Relaxed structures from a DFT study of the I2 stacking fault on (0001) in a random wurtzite Al0.667In0.333N alloy

They can include metastable forms and reference structures, such as a clean host or a free molecule. Learned potentials proposed many of the starting structures, and made any amorphous part.

The alloy (Al48In24N72), relaxed in r2SCAN:
144
Lattice="9.7435 -5.6254 0 0 11.2508 0 1.6239 -0.9376 15.7435" pbc="T T T"
In 6.568 3.616 0.176
In 8.193 -4.652 0.273
Al 3.254 -1.875 0.314
Al 4.913 0.809 0.337
Al 1.675 0.915 0.316
Al 8.143 0.886 0.323
In 3.177 3.68 0.323
Al 1.549 6.634 0.35
In 4.841 6.672 0.262
Al 0.042 9.28 0.277
Al 6.503 -1.824 0.373
Al 9.764 -1.816 0.352
N 9.767 -1.679 2.248
N 8.118 0.906 2.248
N 1.728 1.006 2.179
N 9.739 3.495 2.153
N 3.415 9.27 2.208
N 6.509 -1.798 2.312
N 4.883 0.892 2.305
N 6.442 3.537 2.286
N 1.66 6.569 2.313
N 7.937 -4.582 2.393
N 3.069 3.641 2.449
N 4.894 6.77 2.397
Al 4.86 -0.96 2.89
Al 8.152 -0.918 2.861
Al 3.242 1.817 2.927
Al 6.523 1.777 2.87
Al 9.724 1.755 2.887
In 4.825 4.725 2.942
Al 3.259 7.52 2.933
In 1.65 10.259 2.877
In 9.767 -3.665 3.016
Al 6.454 -3.584 2.991
In 8.124 4.62 2.961
Al 1.608 4.72 2.964
N 8.329 -1.054 4.798
N 4.637 -0.992 4.815
N 9.633 1.714 4.808
N 6.668 1.94 4.755
N 6.494 -3.446 4.91
N 3.047 1.751 4.851
N 1.656 4.656 4.921
N 3.348 7.455 4.85
N 1.534 -0.807 5.012
N 8.271 4.615 5.081
N 4.739 4.812 5.058
N 9.703 -3.766 5.156
In 6.515 -0.087 5.418
Al 4.81 -2.759 5.546
Al 9.809 -0.074 5.493
Al 3.139 -0.023 5.545
In 4.837 2.753 5.476
Al 8.199 2.768 5.515
Al 8.148 -2.766 5.603
Al 1.583 2.78 5.588
Al 3.191 5.688 5.564
In 6.529 5.77 5.613
In 1.574 8.403 5.606
Al 9.735 -5.61 5.683
N 9.965 -0.095 7.413
N 8.336 2.858 7.404
N 4.807 -2.738 7.521
N 6.519 -0.173 7.523
N 3.042 -0.115 7.463
N 1.501 2.693 7.523
N 3.235 5.874 7.468
N 8.126 -2.781 7.558
N 4.895 2.773 7.578
N 9.693 5.605 7.594
N 6.496 5.908 7.753
N 1.582 8.433 7.763
Al 6.479 -1.92 8.128
Al 9.757 -1.865 8.108
Al 8.182 -4.62 8.213
Al 1.543 0.858 8.154
In 8.221 0.886 8.207
In 6.605 3.806 8.21
Al 9.756 3.78 8.245
In 3.21 3.855 8.198
Al 1.639 6.588 8.206
Al 4.815 6.694 8.164
Al 3.165 9.375 8.199
In 4.804 0.803 8.282
N 6.464 -1.668 9.993
N 9.792 -1.625 9.995
N 4.71 6.549 10.039
N 8.303 -4.753 10.091
N 1.604 0.76 10.059
N 1.614 6.584 10.134
N 3.051 9.47 10.118
N 9.679 3.72 10.194
N 6.563 3.539 10.326
N 4.84 0.909 10.446
N 8.148 0.951 10.363
N 3.445 3.875 10.354
In 1.64 2.781 10.741
Al 1.547 8.434 10.731
In 4.823 -2.73 10.815
In 8.135 -2.733 10.761
Al 3.16 -0.016 10.807
Al 6.54 0.014 10.848
Al 9.791 0.083 10.807
In 6.476 5.621 10.824
Al 9.772 5.557 10.806
Al 3.216 5.722 10.811
Al 4.935 2.797 10.88
Al 8.158 2.767 10.917
N 6.701 -0.177 12.736
N 3.059 0.042 12.68
N 9.8 0.125 12.714
N 5.045 2.9 12.748
N 3.24 5.906 12.712
N 1.454 8.367 12.651
N 1.599 2.658 12.842
N 9.71 5.603 12.791
N 7.982 -2.918 12.865
N 5.014 -2.844 12.939
N 8.135 2.785 12.855
N 6.477 5.645 12.998
Al 1.593 0.912 13.447
In 4.92 0.867 13.357
Al 8.172 0.873 13.375
Al 9.741 3.728 13.351
Al 6.557 3.768 13.404
In 3.266 3.859 13.398
Al 1.594 6.621 13.393
Al 8.112 6.558 13.433
Al 6.541 -1.925 13.522
In 9.695 -1.856 13.522
Al 4.852 6.611 13.48
In 3.167 9.331 13.483
N 9.969 3.666 15.244
N 8.174 -4.465 15.302
N 8.14 0.63 15.302
N 6.496 3.744 15.273
N 11.322 0.912 15.362
N 1.858 1.061 15.37
N 4.643 6.673 15.371
N 6.505 -1.934 15.46
N 4.943 0.686 15.491
N 3.098 3.91 15.525
N 9.755 -1.895 15.647
N 3.243 9.361 15.633

The alloy (Al48In24N72), relaxed in r2SCAN:
144
Lattice="9.7435 -5.6254 0 0 11.2508 0 -1.6239 -0.9376 15.7412" pbc="T T T"
In 8.181 -4.664 0.237
In 6.571 3.6 0.213
Al 3.266 -1.856 0.319
Al 4.928 0.797 0.317
Al 1.687 0.925 0.34
In 3.182 3.702 0.299
Al 0.004 3.817 0.349
Al 1.548 6.661 0.332
In 4.829 6.67 0.301
Al 0.03 9.292 0.278
Al 6.513 -1.847 0.371
Al 8.143 0.889 0.35
N 3.442 -1.93 2.22
N 1.765 1.027 2.226
N -0.013 3.952 2.244
N -0.039 9.155 2.151
N 7.908 -4.611 2.337
N 6.544 -1.875 2.301
N 4.908 0.853 2.253
N 8.126 0.908 2.303
N 6.442 3.477 2.326
N 1.657 6.629 2.27
N 3.056 3.692 2.421
N 4.837 6.748 2.451
In 1.633 -0.993 2.874
Al 4.961 -0.984 2.882
Al 8.122 -0.926 2.904
Al 6.486 1.715 2.926
Al 3.337 1.864 2.865
Al 1.57 4.785 2.869
Al 0.006 7.426 2.897
Al 3.228 7.591 2.945
Al 6.436 -3.667 3.02
In -0.019 1.946 2.954
In 8.085 4.632 2.989
In 4.842 4.688 2.987
N 5.078 -1.056 4.807
N 6.404 1.695 4.841
N 3.454 1.952 4.756
N 1.474 4.832 4.763
N 0.117 7.446 4.817
N 8.157 -0.992 4.879
N 3.22 7.791 4.872
N 6.443 -3.755 4.965
N 1.385 -0.977 5.026
N -0.187 1.785 5.087
N 5.018 4.629 5.104
N 8.048 4.822 5.098
In 3.295 -0.056 5.457
Al 6.576 -0.092 5.493
In 1.641 2.83 5.452
Al 4.98 2.779 5.524
Al -0.041 5.662 5.484
Al 4.892 -2.788 5.55
Al 8.034 -2.842 5.592
In 8.097 2.761 5.617
In 3.233 5.747 5.559
Al 1.563 8.473 5.579
Al -0.112 -0.007 5.667
Al 6.48 5.672 5.663
N 6.731 -0.109 7.41
N 5.107 2.859 7.411
N 0.007 5.846 7.406
N 7.953 -2.938 7.528
N 4.87 -2.792 7.521
N 1.56 8.495 7.545
N 3.29 -0.16 7.558
N -0.209 -0.11 7.558
N 1.669 2.811 7.556
N 6.443 5.622 7.582
N 3.235 5.896 7.704
N 8.096 2.797 7.773
Al 3.231 -1.921 8.126
Al 6.488 -1.87 8.108
Al 8.022 -4.761 8.181
In 5.001 0.891 8.215
Al 8.155 0.945 8.188
In -0.054 3.835 8.178
In 3.381 3.813 8.217
Al 6.525 3.787 8.238
Al 4.919 6.626 8.187
Al 1.567 6.674 8.152
Al -0.074 9.37 8.231
In 1.572 0.836 8.28
N 3.215 -1.676 9.994
N 6.529 -1.63 9.995
N 1.457 6.534 10.027
N 8.084 -4.863 10.081
N 8.115 0.947 10.123
N 5.038 6.487 10.071
N -0.197 9.462 10.14
N 6.433 3.72 10.19
N 3.314 3.535 10.329
N 0.19 3.866 10.342
N 1.592 0.912 10.449
N 4.903 0.951 10.367
In 8.125 -2.84 10.747
Al 8.043 2.801 10.732
In 4.881 -2.747 10.758
Al -0.092 -0.016 10.808
Al 3.293 0.011 10.845
Al 6.543 0.08 10.804
In 3.22 5.614 10.826
Al 6.512 5.555 10.808
Al -0.034 5.713 10.808
In 1.577 8.507 10.813
Al 1.685 2.796 10.884
Al 4.911 2.765 10.916
N 3.455 -0.178 12.736
N -0.188 0.044 12.684
N 6.555 0.125 12.709
N 7.949 2.739 12.652
N -0.007 5.907 12.712
N 8.089 -2.965 12.849
N 4.885 2.783 12.85
N 1.796 2.904 12.757
N 6.456 5.601 12.793
N 4.734 -2.924 12.86
N 1.764 8.407 12.936
N 3.223 5.642 12.994
Al 6.486 3.721 13.347
Al 8.09 -4.713 13.448
In 1.673 0.865 13.358
Al 4.928 0.875 13.374
Al 8.086 0.997 13.394
Al 3.315 3.769 13.409
In 0.012 3.862 13.398
Al 4.854 6.553 13.431
Al 3.295 -1.93 13.515
In 6.439 -1.85 13.521
Al 1.608 6.614 13.481
In -0.082 9.333 13.486
N 6.708 3.654 15.234
N 4.906 -4.478 15.295
N 4.903 0.63 15.297
N 3.27 3.752 15.281
N 3.269 -1.942 15.447
N 8.068 0.922 15.364
N -1.387 1.062 15.381
N 1.403 6.689 15.371
N 1.703 0.694 15.497
N -0.162 3.924 15.528
N 6.498 -1.887 15.644
N -0.005 9.372 15.646

The alloy (Al48In24N72), relaxed in r2SCAN:
144
Lattice="9.7435 -5.6254 0 0 11.2508 0 0 1.8751 15.7413" pbc="T T T"
In 8.193 -4.671 0.234
In 6.573 3.599 0.185
Al 9.736 -1.807 0.348
Al 4.919 0.822 0.333
Al 1.679 0.92 0.319
Al 8.146 0.889 0.342
In 3.173 3.689 0.338
Al 1.536 6.636 0.343
In 4.833 6.673 0.271
Al 0.049 9.282 0.286
Al 3.271 9.395 0.315
Al 6.498 -1.83 0.384
N 9.697 -1.663 2.238
N 1.736 1.016 2.187
N 0.016 9.134 2.171
N 3.465 9.311 2.207
N 6.505 -1.838 2.332
N 4.889 0.921 2.287
N 8.137 0.91 2.28
N 6.448 3.481 2.292
N 1.637 6.573 2.289
N 7.945 6.615 2.337
N 4.858 6.769 2.415
N 3.055 3.678 2.477
In 9.742 -3.656 2.949
Al 4.912 -0.899 2.906
Al 8.091 -0.908 2.913
Al 6.536 1.736 2.922
Al 3.243 1.843 2.936
Al 1.536 4.725 2.926
In 4.866 4.716 2.926
Al 0.006 7.402 2.928
Al 3.213 7.557 2.885
In 1.691 10.264 2.88
In 8.107 4.59 2.964
Al 6.473 7.587 2.975
N 4.872 -0.684 4.84
N 6.708 1.741 4.837
N 1.4 4.595 4.848
N 3.067 7.639 4.77
N 8.065 -0.961 4.888
N 3.048 1.809 4.856
N 0.026 7.445 4.889
N 6.643 7.463 4.881
N 5.045 4.806 5.04
N 1.752 10.26 5.021
N 9.681 -3.603 5.062
N 8.023 4.53 5.081
Al 9.648 -0.054 5.524
Al 6.528 -0.005 5.536
In 4.917 2.737 5.473
Al 8.197 2.708 5.549
In 3.153 5.637 5.48
Al 1.571 8.461 5.539
In 4.862 8.524 5.515
Al 8.092 -2.772 5.591
Al 3.235 0.046 5.578
Al 1.545 2.812 5.556
Al 6.595 5.668 5.589
In 9.739 5.628 5.697
N 1.621 8.646 7.45
N 8.062 -2.819 7.528
N 9.575 -0.141 7.47
N 6.501 0.004 7.51
N 3.211 0.072 7.546
N 1.438 2.705 7.474
N 8.356 2.694 7.453
N 6.718 5.744 7.462
N 4.92 2.644 7.574
N 3.23 5.621 7.58
N 4.855 8.702 7.667
N 9.723 5.629 7.835
Al 9.654 -1.958 8.124
Al 4.875 0.888 8.138
Al 8.113 0.925 8.104
Al 3.196 9.49 8.145
Al 6.541 -1.826 8.165
Al 1.571 0.947 8.225
In 6.622 3.737 8.198
In 1.524 6.646 8.211
In 4.95 6.629 8.223
Al 0.034 9.389 8.216
In 3.196 3.641 8.278
Al 8.149 6.626 8.269
N 9.718 -2.059 10.04
N 4.855 1.131 10.003
N 8.164 1.169 9.992
N 3.092 9.345 10.026
N 6.668 -1.96 10.054
N 1.446 1.033 10.136
N 0.001 9.387 10.141
N 8.062 6.543 10.209
N 4.933 6.349 10.335
N 3.221 3.724 10.446
N 6.534 3.768 10.358
N 1.808 6.677 10.363
Al 9.676 5.62 10.726
Al 8.144 -2.879 10.805
In 3.213 0.068 10.815
In 6.515 0.054 10.759
Al 1.54 2.8 10.803
Al 4.926 2.824 10.84
Al 8.17 2.887 10.799
In 0.006 5.581 10.752
In 4.852 8.427 10.837
Al 1.597 8.527 10.815
Al 3.308 5.607 10.887
Al 6.536 5.581 10.916
N 9.579 5.552 12.647
N 5.08 2.636 12.731
N 1.434 2.861 12.678
N 8.179 2.936 12.707
N 1.621 8.717 12.718
N 8.083 -2.833 12.792
N 3.42 5.714 12.756
N 9.711 -0.153 12.85
N 6.356 -0.113 12.86
N 3.392 -0.033 12.941
N 6.51 5.597 12.854
N 4.851 8.455 13.007
Al 8.118 6.533 13.343
Al 6.484 -1.881 13.439
Al 9.714 -1.898 13.449
In 3.299 3.679 13.357
Al 6.552 3.685 13.371
Al 9.713 3.809 13.391
Al 4.934 6.577 13.414
In 1.638 6.669 13.401
In 1.544 0.896 13.479
Al 4.92 0.889 13.517
In 8.06 0.962 13.521
Al 3.227 9.426 13.489
N 8.347 6.459 15.234
N 6.542 -1.655 15.306
N 6.524 3.439 15.294
N 4.877 6.555 15.287
N 9.694 3.729 15.362
N 0.234 3.878 15.372
N 3.015 9.495 15.381
N 4.891 0.889 15.452
N 3.32 3.511 15.492
N 1.463 6.72 15.53
N 1.625 0.929 15.634
N 8.112 0.926 15.642

The alloy (Al48In24N72), relaxed in r2SCAN:
144
Lattice="9.7435 -5.6254 0 0 11.2508 0 -1.6239 0.9376 15.7419" pbc="T T T"
In 8.204 -4.655 0.235
In 6.574 3.609 0.159
Al 3.266 -1.873 0.305
Al 4.923 0.801 0.346
Al 1.674 0.913 0.308
Al 8.134 0.891 0.331
Al 1.543 6.644 0.34
In 4.841 6.672 0.31
Al 0.043 9.293 0.286
Al 6.51 -1.833 0.363
In 3.169 3.691 0.356
Al -0.005 3.815 0.361
N 3.446 -1.987 2.189
N 1.724 0.996 2.164
N -0.006 9.161 2.175
N 7.972 -4.595 2.329
N 6.531 -1.846 2.288
N 4.895 0.862 2.332
N 8.101 0.925 2.266
N 6.457 3.51 2.254
N -0.046 3.959 2.264
N 1.633 6.594 2.28
N 3.027 3.667 2.504
N 4.883 6.748 2.481
Al 4.921 -1.029 2.899
Al 8.087 -0.887 2.903
Al 3.237 1.801 2.903
Al 6.513 1.789 2.921
Al 1.519 4.77 2.933
Al -0.031 7.414 2.882
Al 3.219 7.535 2.927
In 1.697 10.254 2.883
Al 6.515 -3.631 2.985
In 0.031 1.96 2.999
In 8.091 4.641 2.967
In 4.86 4.668 2.957
N 4.894 -1.204 4.819
N 3.063 1.701 4.777
N 6.634 1.977 4.833
N -0.059 7.366 4.79
N 3.071 7.574 4.828
N 6.725 -3.614 4.882
N 8.064 -0.889 4.872
N 1.378 4.804 4.853
N 1.77 -0.904 5.022
N 0.025 1.895 5.139
N 5.004 4.588 5.066
N 8.016 4.825 5.076
Al 1.546 6.608 5.439
Al 6.545 -1.855 5.531
In 4.888 0.858 5.455
Al 8.098 0.952 5.474
In 3.114 3.711 5.456
Al -0.112 3.794 5.54
In 4.926 6.656 5.524
Al 8.146 -4.626 5.638
Al 1.587 0.877 5.602
Al 6.563 3.759 5.635
In 0.002 9.333 5.628
Al 3.272 9.331 5.566
N 1.626 6.791 7.329
N 7.938 1.099 7.407
N -0.225 3.712 7.441
N 6.509 -1.824 7.499
N 1.571 0.691 7.503
N 3.293 9.339 7.541
N 8.124 -4.683 7.558
N 4.836 0.74 7.583
N 3.177 3.71 7.564
N 6.657 3.864 7.553
N 5.094 6.698 7.66
N -0.01 9.37 7.762
Al 8.028 -2.854 8.133
Al 3.217 -0.064 8.118
Al 6.496 0.028 8.101
In -0.037 5.727 8.135
Al 1.642 8.497 8.145
Al 4.952 -2.749 8.165
In 4.934 2.774 8.248
Al 8.119 2.851 8.22
In 3.284 5.711 8.192
Al 6.568 5.661 8.234
Al -0.074 11.223 8.205
In 1.484 2.698 8.262
N 8.09 -2.982 10.045
N 3.21 0.228 9.982
N 6.568 0.253 9.995
N 1.539 8.377 10.027
N 5.056 -2.864 10.06
N 8.126 2.838 10.15
N -0.211 11.337 10.125
N 6.461 5.586 10.197
N 3.31 5.413 10.318
N 0.22 5.744 10.303
N 1.573 2.792 10.439
N 4.901 2.822 10.403
In 8.158 -0.963 10.73
In 4.891 -0.844 10.742
In 1.579 -0.877 10.784
Al -0.097 1.859 10.806
Al 6.553 1.961 10.818
Al 8.05 4.676 10.774
Al 6.525 7.436 10.797
Al 0.001 7.59 10.794
Al 3.278 1.899 10.854
Al 4.914 4.643 10.911
Al 1.691 4.671 10.887
In 3.277 7.478 10.86
N 3.442 1.7 12.74
N -0.186 1.916 12.681
N 6.557 2.001 12.722
N 7.956 4.612 12.672
N 0.003 7.774 12.706
N 8.103 -1.087 12.83
N 4.735 -1.044 12.85
N 1.796 4.779 12.757
N 6.462 7.483 12.785
N 1.771 -0.979 12.917
N 4.884 4.668 12.857
N 3.238 7.514 13.015
Al 6.494 5.604 13.347
Al 8.094 -2.831 13.437
In 1.67 2.747 13.374
Al 4.922 2.746 13.367
Al 8.095 2.867 13.399
Al 3.308 5.644 13.423
In 0.018 5.733 13.414
Al 4.863 8.436 13.436
Al 3.293 -0.052 13.51
In 6.449 0.018 13.51
Al 1.615 8.481 13.479
In -0.067 11.202 13.476
N 6.725 5.537 15.233
N 4.915 -2.598 15.302
N 4.89 2.501 15.294
N 3.24 5.624 15.296
N 3.263 -0.059 15.448
N 8.072 2.796 15.37
N -1.383 2.949 15.359
N 1.405 8.543 15.371
N 1.703 2.572 15.514
N -0.162 5.784 15.543
N 6.499 -0.011 15.633
N 0.003 11.235 15.625

The alloy (Al48In24N72), relaxed in r2SCAN:
144
Lattice="9.7435 -5.6254 0 0 11.2508 0 0 -1.8751 15.7389" pbc="T T T"
In 8.202 -4.656 0.226
In 6.576 3.607 0.168
Al 3.263 -1.875 0.309
Al 1.675 0.916 0.316
Al 8.137 0.891 0.336
In 3.168 3.696 0.35
Al 1.541 6.643 0.333
In 4.834 6.671 0.299
Al 0.045 9.292 0.294
Al 6.509 -1.836 0.365
Al 9.739 -1.809 0.354
Al 4.926 0.804 0.356
N 3.438 -1.997 2.197
N 1.721 1.006 2.174
N 0.003 9.157 2.184
N 7.97 -4.597 2.319
N 6.528 -1.855 2.291
N 9.699 -1.66 2.257
N 4.899 0.864 2.35
N 8.114 0.922 2.269
N 6.469 3.502 2.265
N 1.634 6.589 2.266
N 3.033 3.674 2.496
N 4.871 6.739 2.464
In 1.699 -0.987 2.888
Al 4.915 -1.036 2.893
Al 8.086 -0.889 2.898
Al 3.232 1.818 2.91
Al 6.537 1.782 2.935
Al 9.732 1.781 2.89
Al 1.524 4.773 2.929
Al 3.208 7.514 2.931
Al 6.497 -3.655 2.973
In 0.019 1.973 2.998
In 8.102 4.645 2.966
In 4.87 4.666 2.951
N 4.874 -1.214 4.808
N 3.055 1.739 4.79
N 9.729 1.73 4.798
N 1.389 4.802 4.842
N 3.057 7.528 4.841
N 6.688 -3.666 4.863
N 8.049 -0.895 4.866
N 6.685 1.953 4.854
N 1.776 -0.871 5.033
N 9.742 -3.687 5.139
N 5.043 4.567 5.053
N 8.046 4.832 5.076
In 4.891 0.858 5.409
Al 3.249 -1.954 5.534
Al 6.523 -1.902 5.477
Al 9.631 -1.786 5.539
Al 8.162 0.938 5.5
In 3.137 3.746 5.472
Al 1.549 6.567 5.519
Al 8.142 -4.614 5.637
Al 1.564 0.923 5.598
Al 6.604 3.74 5.617
In 4.904 6.615 5.581
In 0.022 9.327 5.619
N 6.464 -2.05 7.389
N 9.532 -1.694 7.445
N 8.281 1.083 7.445
N 3.227 -2.132 7.453
N 1.423 0.855 7.494
N 4.844 0.901 7.514
N 6.724 3.835 7.521
N 1.608 6.582 7.489
N 8.119 -4.645 7.578
N 3.219 3.96 7.583
N 0.023 9.357 7.742
N 4.91 6.542 7.761
Al 4.875 -2.839 8.117
Al 8.082 -2.773 8.087
Al 0.01 5.705 8.133
Al 9.657 -5.673 8.198
In 3.166 -0.128 8.246
In 6.597 -0.05 8.194
Al 8.176 2.834 8.239
In 1.521 2.883 8.203
In 4.934 2.883 8.205
Al 6.573 5.633 8.182
Al 3.216 5.719 8.177
Al 1.593 8.387 8.185
N 8.158 -2.55 9.98
N 4.865 -2.542 9.972
N 9.705 -5.789 10.097
N 6.669 5.522 10.072
N 3.104 5.619 10.054
N 0.004 5.679 10.089
N 1.445 8.515 10.113
N 8.074 2.766 10.194
N 4.925 2.6 10.329
N 3.207 -0.016 10.428
N 6.532 0.026 10.358
N 1.809 2.936 10.361
In 6.506 -3.686 10.725
In 9.741 -3.768 10.756
Al 1.536 -0.953 10.802
Al 8.174 -0.834 10.787
Al 9.683 1.873 10.756
Al 8.144 4.606 10.82
In 4.849 4.67 10.845
Al 1.595 4.796 10.801
In 3.237 7.601 10.801
Al 4.92 -0.888 10.85
Al 6.533 1.834 10.909
Al 3.3 1.86 10.894
N 5.075 -1.105 12.736
N 1.444 -0.896 12.679
N 8.182 -0.802 12.7
N 9.581 1.805 12.659
N 1.613 4.972 12.71
N 6.355 -3.859 12.838
N 3.418 1.962 12.763
N 8.084 4.663 12.797
N 9.711 -3.897 12.85
N 6.508 1.852 12.854
N 3.4 7.471 12.929
N 4.85 4.702 13.006
Al 8.118 2.786 13.348
Al 9.719 -5.646 13.438
In 3.299 -0.069 13.379
Al 6.55 -0.061 13.369
Al 9.713 0.062 13.397
Al 4.93 2.83 13.418
In 1.636 2.925 13.401
Al 6.48 5.621 13.429
Al 4.922 -2.858 13.514
In 8.059 -2.783 13.507
Al 3.232 5.675 13.474
In 1.554 8.392 13.479
N 8.351 2.718 15.233
N 6.534 -5.41 15.294
N 6.517 -0.312 15.295
N 4.871 2.809 15.291
N 9.692 -0.014 15.366
N 0.243 0.134 15.359
N 3.024 5.735 15.364
N 4.888 -2.869 15.454
N 3.33 -0.241 15.52
N 1.462 2.972 15.531
N 8.119 -2.822 15.63
N 1.626 8.425 15.63

The alloy (Al48In24N72), relaxed in r2SCAN:
144
Lattice="9.7435 -5.6254 0 0 11.2508 0 1.6239 0.9376 15.7335" pbc="T T T"
In 8.203 -4.653 0.236
In 6.574 3.606 0.178
Al 4.922 0.799 0.349
Al 1.678 0.917 0.311
Al 8.136 0.888 0.336
In 3.162 3.691 0.341
Al 1.541 6.646 0.336
In 4.834 6.677 0.326
Al 0.043 9.296 0.296
Al 3.264 9.382 0.313
Al 6.508 -1.834 0.366
Al 9.743 -1.807 0.352
N 1.736 1.007 2.167
N 9.741 3.544 2.187
N 3.441 9.269 2.199
N 6.531 -1.851 2.289
N 9.709 -1.66 2.251
N 4.894 0.856 2.334
N 8.108 0.914 2.269
N 6.458 3.501 2.28
N 1.627 6.598 2.275
N 7.98 6.656 2.334
N 3.019 3.667 2.485
N 4.871 6.754 2.504
Al 4.923 -1.033 2.907
Al 8.098 -0.905 2.897
Al 3.247 1.813 2.912
Al 6.516 1.763 2.921
Al 9.711 1.792 2.887
In 4.84 4.66 2.943
Al 1.526 4.777 2.934
Al 3.192 7.544 2.936
In 1.698 10.274 2.892
In 9.787 -3.65 2.991
In 8.092 4.644 2.978
Al 6.519 7.615 2.985
N 4.902 -1.221 4.832
N 3.093 1.737 4.792
N 9.67 1.756 4.795
N 6.643 1.909 4.83
N 3.015 7.598 4.841
N 8.092 -0.944 4.858
N 1.398 4.824 4.853
N 6.732 7.614 4.879
N 4.979 4.586 5.049
N 1.775 10.409 5.03
N 9.796 -3.697 5.124
N 7.999 4.818 5.102
Al 6.561 -1.886 5.533
In 4.883 0.836 5.489
Al 8.122 0.878 5.457
In 3.109 3.729 5.527
Al 1.507 6.619 5.48
In 4.892 6.67 5.452
Al 9.682 -1.815 5.573
Al 1.613 0.939 5.63
Al 6.527 3.698 5.558
In 9.765 3.737 5.624
Al 8.191 6.642 5.612
Al 3.25 9.356 5.571
N 8.093 0.75 7.373
N 6.483 3.655 7.417
N 1.429 6.735 7.407
N 6.538 -1.889 7.514
N 9.737 -1.823 7.522
N 8.329 6.679 7.515
N 3.245 9.375 7.519
N 4.825 0.672 7.628
N 1.631 0.937 7.552
N 4.899 6.788 7.567
N 3.022 3.685 7.67
N 9.904 3.885 7.747
Al 8.175 -2.778 8.128
Al 6.51 -0.056 8.094
Al 9.72 0.035 8.06
Al 4.879 8.549 8.139
Al 3.162 -0.052 8.175
Al 1.5 2.75 8.185
In 6.578 5.638 8.166
In 3.187 5.742 8.203
Al 1.663 8.489 8.2
In 4.805 2.705 8.286
In 8.182 2.717 8.252
Al 9.796 5.694 8.255
N 8.275 -2.9 10.028
N 6.511 0.241 9.962
N 9.797 0.26 9.959
N 4.757 8.441 10.024
N 3.025 0.074 10.101
N 1.554 2.629 10.088
N 1.655 8.468 10.137
N 9.69 5.605 10.212
N 6.553 5.392 10.299
N 8.151 2.82 10.399
N 3.456 5.758 10.367
N 4.835 2.784 10.459
In 8.15 -0.877 10.731
In 1.644 4.664 10.725
Al 9.742 -3.819 10.823
In 4.845 -0.826 10.775
Al 3.137 1.852 10.796
Al 9.811 1.964 10.8
In 6.48 7.467 10.826
Al 3.251 7.614 10.812
Al 1.545 10.305 10.766
Al 6.545 1.896 10.866
Al 8.157 4.641 10.912
Al 4.934 4.667 10.899
N 6.698 1.696 12.745
N 3.058 1.912 12.673
N 9.81 2.002 12.709
N 3.251 7.79 12.717
N 1.454 10.241 12.667
N 9.696 -3.768 12.798
N 7.983 -1.051 12.84
N 1.599 4.538 12.826
N 5.049 4.776 12.766
N 5.022 -0.967 12.91
N 8.129 4.665 12.857
N 6.478 7.513 12.993
Al 9.736 5.602 13.35
Al 8.1 -2.82 13.434
In 4.917 2.739 13.362
Al 8.174 2.747 13.367
Al 1.595 2.794 13.43
Al 6.557 5.646 13.426
In 3.262 5.738 13.39
Al 1.598 8.498 13.398
In 3.177 -0.051 13.473
Al 6.545 -0.053 13.509
In 9.691 0.02 13.503
Al 4.865 8.49 13.472
N 9.969 5.535 15.236
N 8.155 -2.601 15.301
N 8.14 2.502 15.294
N 6.495 5.63 15.301
N 6.512 -0.061 15.445
N 11.316 2.801 15.368
N 1.866 2.948 15.351
N 4.654 8.55 15.367
N 4.953 2.571 15.502
N 3.085 5.79 15.521
N 3.25 -0.013 15.623
N 9.745 -0.013 15.625
